Relaxed surfaces of RbGe (P-43n)

Miller indices refer to the conventional cell with roughly a = 13.1 Å. A slab's termination, or an adsorbate's site, needn't be the most stable one. Unless it was free, the lattice is the bulk crystal's, which may come from another functional.

A (100) slab (32 Ge and 32 Rb atoms), relaxed in r2SCAN+rVV10:
64
Lattice="13.1044 0 0 0 13.1044 0 0 0 27.2204" pbc="T T F"
Ge 5.705 0.711 7.758
Ge 7.399 12.393 7.758
Rb 4.626 4.307 7.979
Rb 8.478 8.797 7.979
Rb 1.916 0.809 8.186
Rb 11.188 12.295 8.186
Rb 11.104 5.641 8.523
Rb 2 7.463 8.523
Rb 8.566 2.287 9.397
Ge 0.972 4.106 9.374
Ge 7.52 5.703 9.39
Ge 5.585 7.402 9.39
Ge 12.132 8.999 9.374
Rb 4.538 10.818 9.397
Ge 12.248 2.333 9.535
Ge 0.857 10.771 9.535
Rb 4.745 2.137 11.126
Rb 8.359 10.967 11.126
Ge 1.077 2.356 11.234
Ge 5.696 5.603 11.198
Ge 7.409 7.501 11.198
Ge 12.028 10.748 11.234
Ge 12.373 4.147 11.332
Ge 0.731 8.958 11.332
Rb 2.21 5.738 12.177
Rb 10.895 7.366 12.177
Rb 11.272 0.868 12.521
Rb 8.75 4.35 12.536
Rb 4.354 8.754 12.536
Rb 1.832 12.236 12.521
Ge 7.54 0.835 12.717
Ge 5.564 12.269 12.717
Ge 5.717 0.988 14.504
Ge 7.387 12.116 14.504
Rb 2.202 2.198 14.684
Rb 5.684 4.72 14.7
Rb 7.42 8.384 14.7
Rb 10.902 10.906 14.684
Rb 12.29 4.342 15.044
Rb 0.814 8.762 15.044
Ge 2.406 5.821 15.888
Ge 10.699 7.283 15.888
Ge 12.155 0.857 16.023
Ge 8.908 5.475 15.986
Ge 4.196 7.629 15.986
Ge 0.949 12.248 16.023
Rb 8.689 1.807 16.095
Rb 4.415 11.297 16.095
Ge 4.219 5.696 17.685
Ge 8.886 7.409 17.685
Ge 0.85 0.967 17.831
Rb 4.265 2.014 17.823
Ge 10.658 5.58 17.847
Ge 2.446 7.525 17.847
Rb 8.839 11.09 17.823
Ge 12.255 12.137 17.831
Rb 0.911 4.552 18.697
Rb 12.193 8.552 18.697
Rb 7.361 4.636 19.034
Rb 5.743 8.468 19.034
Rb 10.859 1.926 19.241
Rb 2.245 11.179 19.241
Ge 7.264 0.847 19.462
Ge 5.841 12.257 19.462

A (210) slab (64 Ge and 64 Rb atoms), relaxed in r2SCAN+rVV10 with the first 46 atoms held:
128
Lattice="13.1044 0 0 0 29.3024 0 0 0 27.7697" pbc="T T F"
Rb 2.197 8.808 11.937
Ge 7.536 1.76 12.074
Ge 2.384 20.004 12.14
Rb 0.841 23.129 12.055
Ge 12.12 27.491 12.125
Rb 11.255 1.551 12.169
Ge 0.904 5.456 12.168
Rb 8.707 7.44 12.232
Ge 12.272 12.705 12.193
Ge 8.936 20.207 12.207
Rb 10.949 15.929 12.305
Rb 8.401 27.586 12.334
Ge 7.457 15.056 12.671
Ge 7.385 4.168 12.901
Rb 8.749 11.704 12.902
Rb 4.397 5.935 12.985
Ge 5.648 13.438 13.48
Ge 5.568 2.505 13.564
Rb 5.711 19.411 13.572
Rb 1.849 2.304 13.674
Rb 12.263 19.822 13.709
Rb 2.155 16.681 13.81
Rb 10.908 4.878 13.902
Rb 10.908 24.424 13.868
Rb 2.155 12.621 13.959
Rb 12.263 9.481 14.061
Rb 1.849 26.999 14.096
Rb 5.711 9.891 14.197
Ge 5.568 26.797 14.206
Ge 5.648 15.865 14.289
Rb 4.397 23.368 14.785
Rb 8.749 17.598 14.867
Ge 7.385 25.134 14.869
Ge 7.457 14.247 15.098
Rb 8.401 1.716 15.436
Rb 10.949 13.374 15.464
Rb 8.707 21.862 15.538
Ge 12.12 1.811 15.645
Ge 8.936 9.096 15.562
Ge 2.384 9.298 15.63
Ge 12.272 16.598 15.577
Ge 0.904 23.846 15.602
Rb 11.255 27.751 15.601
Rb 0.841 6.173 15.714
Ge 7.536 27.542 15.696
Rb 2.197 20.495 15.833
Rb 1.978 27.83 7.828
Rb 10.918 6.901 8.105
Rb 2.321 9.575 8.215
Ge 5.831 9.489 8.291
Ge 5.537 27.267 8.305
Rb 12.372 21.379 8.449
Rb 5.756 21.706 8.436
Rb 8.66 29.297 8.917
Rb 4.593 6.005 8.97
Ge 7.53 7.791 9.02
Ge 7.08 26.044 9.315
Rb 8.872 13.439 9.469
Rb 10.536 25.032 9.534
Ge 0.938 6.301 9.718
Ge 12.322 13.479 9.677
Ge 8.997 20.976 9.733
Ge 12.109 28.232 9.667
Rb 8.617 4.423 9.8
Rb 0.774 17.785 9.843
Ge 2.425 21.009 9.769
Rb 1.923 2.823 9.875
Ge 7.673 10.165 9.939
Rb 11.265 10.185 9.909
Rb 7.492 17.957 10.221
Rb 4.696 11.998 10.431
Ge 12.184 4.695 10.509
Ge 4.178 19.299 10.451
Ge 0.574 26.339 10.511
Ge 1.064 11.964 10.593
Ge 10.773 19.387 10.654
Ge 5.793 8.645 10.773
Rb 3.874 25.13 10.786
Ge 5.695 3.279 11.131
Rb 4.231 15.763 11.062
Ge 1.008 28.8 11.17
Ge 0.894 14.409 11.308
Ge 12.231 7.094 11.379
Ge 10.693 21.862 11.417
Ge 4.193 21.657 11.498
Rb 4.737 29.06 11.48
Rb 7.34 23.275 11.775
Rb 7.34 6.027 15.995
Rb 4.737 0.242 16.29
Ge 4.193 7.645 16.271
Ge 10.693 7.44 16.353
Ge 12.231 22.209 16.391
Ge 0.894 14.893 16.462
Ge 1.008 0.502 16.6
Ge 5.695 26.024 16.638
Rb 4.231 13.539 16.707
Rb 3.874 4.172 16.984
Ge 5.793 20.658 16.997
Ge 10.773 9.915 17.115
Ge 1.064 17.339 17.177
Ge 0.574 2.963 17.259
Ge 4.178 10.004 17.319
Rb 4.696 17.304 17.339
Ge 12.184 24.607 17.261
Rb 7.492 11.345 17.548
Ge 7.673 19.138 17.831
Rb 0.774 11.517 17.927
Rb 11.265 19.117 17.861
Rb 1.923 26.48 17.895
Ge 2.425 8.293 18.001
Ge 8.997 8.326 18.037
Rb 8.617 24.879 17.969
Ge 12.109 1.07 18.103
Ge 12.322 15.823 18.093
Ge 0.938 23.002 18.052
Rb 10.536 4.271 18.235
Rb 8.872 15.864 18.3
Ge 7.08 3.258 18.455
Ge 7.53 21.511 18.749
Rb 4.593 23.297 18.799
Rb 8.66 0.005 18.853
Rb 5.756 7.596 19.333
Rb 12.372 7.924 19.32
Ge 5.537 2.036 19.464
Ge 5.831 19.813 19.479
Rb 2.321 19.728 19.555
Rb 10.918 22.401 19.664
Rb 1.978 1.472 19.941

A (211) slab (64 Ge and 64 Rb atoms), relaxed in r2SCAN+rVV10 with the first 42 atoms held:
128
Lattice="18.5324 0 0 0 22.6975 0 0 0 26.3822" pbc="T T F"
Rb 14.116 5.609 11.265
Rb 4.417 16.958 11.265
Ge 12.615 2.494 11.578
Ge 5.918 13.842 11.578
Ge 15.184 2.319 11.701
Ge 3.348 13.668 11.701
Ge 6.908 4.11 12.15
Ge 11.625 15.459 12.15
Rb 7.364 9.392 12.26
Rb 11.169 20.741 12.26
Ge 0 7.044 12.388
Ge 0 18.392 12.388
Rb 9.266 1.268 12.674
Rb 3.107 8.834 12.705
Rb 15.426 8.834 12.705
Rb 9.266 12.617 12.674
Rb 3.107 20.183 12.705
Rb 15.426 20.183 12.705
Ge 8.276 6.102 12.966
Ge 10.256 17.451 12.966
Ge 5.73 6.208 13.076
Rb 11.169 8.228 13.082
Ge 12.802 17.557 13.076
Rb 7.364 19.577 13.082
Rb 5.562 0.985 13.3
Rb 12.97 12.334 13.3
Rb 17.82 0.309 13.403
Ge 2.358 2.319 13.416
Rb 0.713 11.658 13.403
Ge 16.174 13.668 13.416
Rb 16.731 4.445 14.148
Rb 1.802 15.794 14.148
Rb 11.068 4.092 14.398
Rb 7.464 15.441 14.398
Rb 13.683 0.985 14.534
Rb 4.849 12.334 14.534
Rb 2.514 5.609 14.56
Rb 16.018 16.958 14.56
Ge 13.792 6.208 14.791
Ge 4.74 17.557 14.791
Ge 2.382 0.327 15.01
Ge 16.151 11.676 15.01
Rb 14.731 8.311 7.92
Rb 3.801 19.659 7.92
Ge 11.758 10.127 8.042
Ge 6.774 21.476 8.042
Rb 8.856 8 8.172
Rb 9.676 19.349 8.172
Rb 11.045 0.816 8.788
Rb 7.488 12.164 8.788
Rb 16.601 0.072 9.057
Rb 1.931 11.421 9.057
Rb 6.603 2.092 9.157
Rb 11.93 13.441 9.157
Rb 4.417 8.247 9.323
Rb 14.115 19.596 9.323
Ge 14.029 2.417 9.407
Ge 4.503 13.766 9.407
Ge 11.775 8.184 9.715
Ge 6.757 19.533 9.715
Ge 1.21 7.151 10.075
Ge 17.22 7.312 10.146
Ge 17.322 18.499 10.075
Ge 1.313 18.661 10.146
Ge 10.397 10.304 10.243
Ge 8.135 21.653 10.243
Rb 17.987 4.067 10.392
Rb 10.279 4.991 10.404
Ge 12.94 10.331 10.359
Rb 0.545 15.415 10.392
Rb 8.254 16.339 10.404
Ge 5.593 21.679 10.359
Rb 2.379 0.269 10.514
Rb 16.153 11.617 10.514
Ge 6.934 6.261 10.767
Ge 11.599 17.61 10.767
Ge 13.753 0.298 10.941
Ge 4.779 11.647 10.941
Ge 0.074 9.224 11.036
Ge 18.459 20.573 11.036
Rb 3.55 4.607 11.059
Rb 14.982 15.956 11.059
Ge 8.131 10.884 15.446
Ge 10.401 22.233 15.446
Rb 6.675 4.073 15.541
Rb 17.901 8.548 15.508
Ge 10.678 10.859 15.468
Rb 11.858 15.422 15.541
Rb 0.631 19.896 15.508
Ge 7.854 22.207 15.468
Ge 0.985 2.431 15.557
Ge 17.548 13.78 15.557
Ge 3.523 2.476 15.75
Ge 15.009 13.825 15.75
Ge 2.546 10.073 15.926
Ge 15.986 21.421 15.926
Ge 9.121 1.628 16.159
Ge 14.05 4.089 16.209
Ge 9.411 12.977 16.159
Ge 4.482 15.438 16.209
Rb 5.862 8.448 16.32
Rb 12.671 19.797 16.32
Rb 13.707 9.267 16.561
Rb 4.826 20.616 16.561
Rb 9.834 7.667 16.77
Rb 8.699 19.016 16.77
Ge 15.328 6.199 16.888
Ge 3.204 17.548 16.888
Ge 12.795 6.01 17.209
Ge 5.737 17.359 17.209
Ge 2.629 7.957 17.319
Ge 15.904 19.306 17.319
Rb 16.462 1.943 17.497
Rb 2.07 13.291 17.497
Ge 9.349 10.911 17.688
Ge 9.184 22.26 17.688
Rb 6.276 1.262 18.05
Rb 12.257 12.61 18.05
Rb 12.077 1.52 18.149
Rb 6.455 12.869 18.149
Ge 1.19 9.858 18.176
Ge 3.657 10.194 18.246
Ge 17.342 21.207 18.176
Ge 14.875 21.542 18.246
Rb 1.569 0.507 18.29
Rb 16.963 11.856 18.29
Rb 18.348 6.539 18.788
Rb 0.184 17.887 18.788

A (111) slab (64 Ge and 64 Rb atoms), relaxed in r2SCAN+rVV10 with the first 52 atoms held:
128
Lattice="18.5324 0 0 9.2662 16.0496 0 0 0 30.2646" pbc="T T F"
Rb 0 0 12.233
Ge 11.625 1.238 12.583
Rb 7.464 3.487 12.564
Rb 11.781 4.721 12.564
Ge 4.526 5.363 12.583
Rb 8.554 7.842 12.564
Ge 11.648 9.448 12.583
Rb 20.334 3.237 12.918
Rb 11.169 12.871 12.918
Rb 24.094 15.991 12.918
Rb 14.828 7.738 13.24
Rb 22.949 8.972 13.24
Rb 17.82 15.388 13.24
Rb 18.532 7.112 13.523
Rb 15.426 12.493 13.523
Rb 21.639 12.493 13.523
Ge 18.532 10.7 13.822
Rb 4.417 0.353 14.081
Rb 16.018 3.648 14.081
Rb 7.364 12.048 14.081
Ge 10.256 2.055 14.574
Ge 5.918 6.14 14.574
Ge 11.625 7.855 14.574
Ge 12.802 2.165 14.681
Ge 4.74 3.88 14.681
Ge 21.881 6.016 14.749
Ge 10.256 10.005 14.681
Ge 12.802 10.142 14.749
Ge 20.914 15.941 14.749
Ge 18.532 1.477 15.516
Ge 10.545 15.311 15.516
Ge 26.52 15.311 15.516
Rb 9.266 5.35 16.016
Rb 20.334 8.837 16.347
Rb 16.018 10.071 16.347
Rb 19.245 13.192 16.347
Ge 16.174 6.588 16.365
Ge 23.272 10.713 16.365
Ge 16.151 14.798 16.365
Rb 7.364 2.171 16.7
Rb 12.97 5.292 16.7
Rb 7.464 8.587 16.7
Rb 19.245 4.689 17.023
Rb 12.97 13.088 17.023
Rb 23.382 14.322 17.023
Rb 3.107 1.794 17.306
Rb 15.426 1.794 17.306
Rb 9.266 12.462 17.306
Ge 0 0 17.605
Rb 11.169 1.348 17.864
Rb 4.849 5.703 17.864
Rb 11.781 8.998 17.864
Ge 10.476 4.542 8.104
Ge 7.962 4.706 8.104
Ge 9.361 6.801 8.104
Rb 18.532 10.7 8.381
Rb 19.522 2.467 8.667
Rb 10.908 13.959 8.667
Rb 25.167 15.673 8.667
Ge 16.453 3.992 8.757
Ge 25.381 12.252 8.757
Ge 13.763 15.855 8.757
Rb 16.728 7.312 8.938
Rb 22.369 10.831 8.938
Rb 16.5 13.956 8.938
Rb 13.117 2.746 9.372
Rb 5.086 3.318 9.372
Rb 9.596 9.986 9.372
Rb 9.032 1.847 9.554
Rb 12.416 6.898 9.554
Rb 6.35 7.304 9.554
Ge 9.266 5.35 10.27
Rb 20.591 6.761 10.483
Rb 14.092 10.886 10.483
Rb 20.914 14.452 10.483
Ge 3.209 0.562 10.834
Ge 16.441 2.498 10.834
Ge 8.148 12.989 10.834
Ge 5.778 0.373 10.909
Ge 17.856 4.615 10.873
Ge 15.32 4.817 10.909
Ge 6.701 10.859 10.909
Ge 24.14 13.156 10.873
Ge 13.601 14.328 10.873
Ge 17.286 9.91 11.699
Ge 19.84 10.016 11.699
Ge 18.471 12.174 11.699
Ge 17.564 7.402 18.398
Ge 21.873 11.51 18.398
Ge 16.16 13.187 18.398
Ge 16.2 5.219 18.51
Ge 15.008 7.472 18.529
Ge 23.089 9.262 18.529
Ge 24.445 11.421 18.51
Ge 17.499 15.365 18.529
Ge 14.952 15.46 18.51
Ge 8.023 4.567 19.169
Ge 10.566 4.665 19.169
Ge 9.21 6.818 19.169
Rb 18.532 10.7 19.351
Ge 13.772 0.288 19.926
Ge 2.629 3.979 19.926
Ge 11.397 11.783 19.926
Rb 17.922 2.347 20.315
Rb 20.616 7.363 20.346
Rb 14.601 10.564 20.346
Rb 20.38 14.172 20.346
Rb 26.072 14.347 20.315
Rb 11.604 15.405 20.315
Rb 5.77 2.46 20.73
Rb 13.517 3.768 20.73
Rb 8.511 9.822 20.73
Ge 9.266 5.35 21.264
Rb 9.487 2.042 21.376
Rb 6.291 6.813 21.376
Rb 12.021 7.195 21.376
Rb 16.86 6.137 21.71
Rb 23.32 11.532 21.71
Rb 15.417 14.43 21.71
Ge 15.119 1.002 21.956
Ge 2.574 2.455 21.956
Ge 10.106 12.593 21.956
Ge 12.491 0.799 22.079
Ge 3.712 4.833 22.079
Ge 11.596 10.418 22.079
Ge 19.804 4.547 22.197
Ge 12.568 12.675 22.197
Ge 23.225 14.877 22.197
